Relaxed structures from a DFT study of the gas-phase insertion HfCl4 + SiCl2 → Hf(SiCl3)Cl3

They can include metastable forms and fragments. Learned potentials proposed many of the starting structures.

A free molecule (6 Cl, 1 Hf and 1 Si atoms, singlet), relaxed in ωB97X-D3(BJ):
8
pbc="F F F"
Hf 0.855 0.88 -0.124
Cl 2.889 -0.007 -0.806
Cl 0.189 2.24 -1.881
Cl 0.894 2.286 1.724
Cl 0.402 -1.235 1.437
Si -1.127 -0.877 -0.094
Cl -2.879 -0.692 0.921
Cl -1.224 -2.595 -1.177

The reactants' complex (6 Cl, 1 Hf and 1 Si atoms, singlet), relaxed in ωB97X-D3(BJ):
8
pbc="F F F"
Hf 0.35 0.482 0.476
Cl -0.748 0.883 2.484
Cl -1.983 0.35 -0.803
Cl 2.47 -0.157 1.176
Cl 0.712 2.626 -0.343
Cl 0.801 -0.548 -1.938
Si -1.146 -1.58 -1.562
Cl -0.455 -2.057 0.511
